Relaxed structures from a DFT study of Ti in place of Hf at the 180° domain wall on (010) in polar orthorhombic (Pca21) HfO2

They can include metastable forms and reference structures, such as a clean host or a free molecule. Learned potentials proposed many of the starting structures, and made any amorphous part.

The defect with the wall at one place (Hf55O112Ti), relaxed in r2SCAN+rVV10:
168
Lattice="5.0433 5.2312 0 -5.0433 5.2312 0 0.0001 0.0002 35.0619" pbc="T T T"
O -1.22 1.368 0.223
O -3.742 6.48 0.223
O 1.301 6.48 0.223
O -1.22 6.599 0.223
Hf 0.079 2.796 1.15
Hf -2.442 5.053 1.151
Hf 2.601 5.053 1.15
Hf 0.079 8.027 1.15
O -3.093 3.285 2.114
O 1.95 3.285 2.114
O -0.572 4.564 2.114
O -0.572 9.795 2.114
O -0.559 1.947 2.883
O -3.08 5.902 2.883
O 1.963 5.902 2.883
O -0.559 7.178 2.883
Hf 0.105 0.175 3.841
Hf 0.105 5.407 3.84
Hf -2.416 7.674 3.84
Hf 2.627 7.674 3.84
O -1.157 3.849 4.802
O -3.679 4.001 4.802
O 1.365 4.001 4.802
O -1.157 9.08 4.802
O -1.156 1.231 5.217
O -1.156 6.462 5.217
O -3.678 6.619 5.217
O 1.365 6.619 5.217
Hf 0.103 2.788 6.173
Hf -2.418 5.062 6.174
Hf 2.625 5.061 6.174
Hf 0.103 8.02 6.174
O -3.104 3.304 7.158
O 1.939 3.304 7.157
O -0.582 4.546 7.157
O -0.583 9.777 7.158
O -0.578 1.931 7.884
O -3.099 5.919 7.884
O 1.944 5.919 7.884
O -0.577 7.163 7.885
Hf 0.11 0.173 8.862
Hf 0.111 5.403 8.862
Hf -2.411 7.68 8.862
Hf 2.632 7.678 8.862
O -1.149 3.842 9.829
O -3.671 4.009 9.832
O 1.373 4.009 9.831
O -1.148 9.074 9.834
O -1.147 1.225 10.237
O -1.147 6.459 10.235
O -3.669 6.626 10.233
O 1.374 6.625 10.235
Hf 0.113 2.788 11.2
Hf -2.409 5.065 11.198
Hf 2.632 5.063 11.201
Hf 0.112 8.018 11.199
O -3.101 3.31 12.185
O 1.943 3.307 12.187
O -0.578 4.547 12.179
O -0.586 9.77 12.197
O -0.577 1.929 12.906
O -3.096 5.929 12.902
O 1.947 5.924 12.905
O -0.572 7.165 12.91
Hf 0.123 0.175 13.886
Hf 0.114 5.398 13.885
Hf -2.395 7.684 13.892
Hf 2.638 7.682 13.885
O -1.137 3.833 14.848
O -3.661 4.018 14.851
O 1.388 4.018 14.853
O -1.128 9.069 14.908
O -3.661 6.632 15.247
O -1.138 1.216 15.265
O -1.142 6.445 15.252
O 1.376 6.624 15.254
Hf 0.119 2.779 16.224
Hf -2.412 5.064 16.228
Hf 2.637 5.069 16.227
Hf 0.133 8.007 16.241
O -3.062 3.273 17.165
O 1.958 3.303 17.186
O -0.589 4.524 17.204
O -0.527 9.805 17.308
O -0.546 1.888 17.931
O -3.179 5.896 17.921
O 1.902 5.922 17.896
O -0.626 7.14 17.894
Ti 0.114 0.193 18.853
Hf 0.088 5.403 18.9
Hf -2.448 7.669 18.903
Hf 2.636 7.657 18.882
O -1.19 3.831 19.842
O -3.745 4.048 19.784
O 1.338 4.002 19.832
O -1.187 9.062 19.839
O -1.13 1.172 20.189
O -3.703 6.606 20.244
O 1.368 6.628 20.248
O -1.172 6.455 20.251
Hf 0.09 2.777 21.199
Hf 2.634 5.05 21.188
Hf -2.461 5.059 21.186
Hf 0.083 8.04 21.183
O -3.099 3.289 22.136
O 1.945 3.28 22.153
O -0.581 4.556 22.154
O -0.577 9.787 22.172
O -0.599 1.937 22.911
O -3.111 5.9 22.925
O 1.942 5.896 22.92
O -0.582 7.181 22.919
Hf 0.068 0.18 23.892
Hf 0.069 5.409 23.869
Hf -2.448 7.666 23.881
Hf 2.584 7.666 23.875
O 1.294 3.864 24.811
O -1.229 3.979 24.811
O 3.815 3.982 24.819
O 1.293 9.095 24.81
O -1.202 1.253 25.262
O -1.198 6.477 25.262
O -3.721 6.599 25.266
O 1.323 6.599 25.263
Hf 0.025 2.797 26.191
Hf -2.494 5.05 26.191
Hf 2.544 5.053 26.192
Hf 0.024 8.025 26.192
O -1.845 3.283 27.154
O -4.367 4.564 27.151
O 0.675 4.565 27.153
O -1.847 8.514 27.154
O 0.666 1.948 27.926
O -1.854 5.9 27.925
O 3.189 5.9 27.925
O 0.668 7.179 27.926
Hf 0.008 0.176 28.881
Hf 0.008 5.407 28.883
Hf -2.514 7.671 28.882
Hf 2.53 7.672 28.883
O 1.273 3.853 29.836
O -1.249 3.994 29.837
O 3.795 3.994 29.836
O 1.273 9.085 29.836
O -1.25 1.379 30.261
O -3.772 6.468 30.261
O 1.272 6.468 30.262
O -1.25 6.61 30.261
Hf 0.01 2.791 31.211
Hf -2.511 5.057 31.211
Hf 2.532 5.057 31.211
Hf 0.01 8.022 31.211
O -1.85 3.286 32.172
O -4.372 4.562 32.172
O 0.672 4.562 32.172
O -1.85 8.517 32.172
O 0.681 1.95 32.944
O -1.841 5.898 32.944
O 3.202 5.898 32.944
O 0.68 7.182 32.944
Hf 0.032 0.181 33.901
Hf 0.032 5.412 33.901
Hf -2.49 7.667 33.901
Hf 2.553 7.667 33.901
O -1.191 3.865 34.834
O -3.713 3.983 34.834
O 1.33 3.983 34.834
O -1.191 9.096 34.834
